Relaxed structures: F-43m YPtSb(110) on F-43m InSb(110)

1 cell of YPtSb(110) on 1 of InSb(110), with [1-10] along [1-10]; the film is strained by −0.6% and −0.6% in the plane and +0.7% along its normal. The learned potential PET-MAD placed the film on the substrate, for up to three pairs of terminations. DFT then relaxed up to 6 Å on each side of the interface, with the rest of the substrate held and the rest of the film rigid, and the same atoms of each slab alone.

The interface (10 In, 10 Pt, 20 Sb and 10 Y atoms), relaxed in r2SCAN+rVV10:
50
Lattice="4.6157 0 0 0 6.5275 0 0 0 57.6" pbc="T T F"
Sb 0 5.098 6.542
In 2.305 3.734 7.359
In 0.006 6.472 9.043
Sb 2.314 1.583 9.137
In 2.308 3.264 11.412
Sb 0 4.896 11.412
In 0 0 13.719
Sb 2.308 1.632 13.719
In 2.308 3.264 16.027
Sb 0 4.896 16.027
In 0 0 18.335
Sb 2.308 1.632 18.335
In 2.308 3.264 20.643
Sb 0 4.896 20.643
In 0 0 22.951
Sb 2.308 1.632 22.951
Sb 4.613 4.835 25.205
In 2.306 3.202 25.307
In 4.612 6.42 27.477
Sb 2.304 1.772 27.726
Y 4.612 1.715 29.982
Pt 2.304 3.337 30.049
Sb 4.612 4.941 29.976
Pt 4.612 0.138 32.304
Sb 2.304 1.755 32.309
Y 2.304 5.018 32.289
Y 4.613 1.748 34.629
Pt 2.304 3.392 34.629
Sb 4.612 5.022 34.63
Pt 4.612 0.128 36.966
Sb 2.304 1.758 36.967
Y 2.305 5.012 36.967
Y 4.613 1.748 39.304
Pt 2.304 3.392 39.303
Sb 4.612 5.022 39.305
Pt 4.612 0.128 41.641
Sb 2.304 1.758 41.642
Y 2.305 5.012 41.641
Y 4.613 1.748 43.979
Pt 2.304 3.392 43.978
Sb 4.612 5.022 43.979
Pt 4.612 0.128 46.315
Sb 2.304 1.758 46.317
Y 2.305 5.012 46.316
Y 4.611 1.77 48.641
Sb 4.612 5.009 48.643
Pt 2.3 3.427 48.665
Pt 4.611 0.166 50.79
Y 2.306 5.007 50.981
Sb 2.305 1.758 51.084

The strained slab of F-43m YPtSb(110) alone (10 Pt, 10 Sb and 10 Y atoms), relaxed in r2SCAN+rVV10:
30
Lattice="4.6157 0 0 0 6.5275 0 0 0 34.56" pbc="T T F"
Sb 4.614 5.031 6.639
Y 4.614 1.733 6.787
Pt 2.306 3.373 6.993
Pt 4.614 0.177 9.119
Sb 2.306 1.715 9.102
Y 2.306 5.013 9.091
Y 4.615 1.743 11.439
Pt 2.306 3.386 11.439
Sb 4.614 5.016 11.44
Pt 4.614 0.123 13.776
Sb 2.306 1.753 13.777
Y 2.307 5.006 13.777
Y 4.615 1.743 16.114
Pt 2.306 3.386 16.113
Sb 4.614 5.016 16.115
Pt 4.614 0.123 18.451
Sb 2.306 1.753 18.452
Y 2.307 5.006 18.451
Y 4.615 1.743 20.789
Pt 2.306 3.386 20.788
Sb 4.614 5.016 20.789
Pt 4.614 0.123 23.125
Sb 2.306 1.753 23.127
Y 2.307 5.006 23.126
Y 4.613 1.765 25.451
Pt 2.303 3.421 25.475
Sb 4.614 5.004 25.453
Pt 4.613 0.16 27.6
Y 2.308 5.002 27.791
Sb 2.307 1.753 27.894
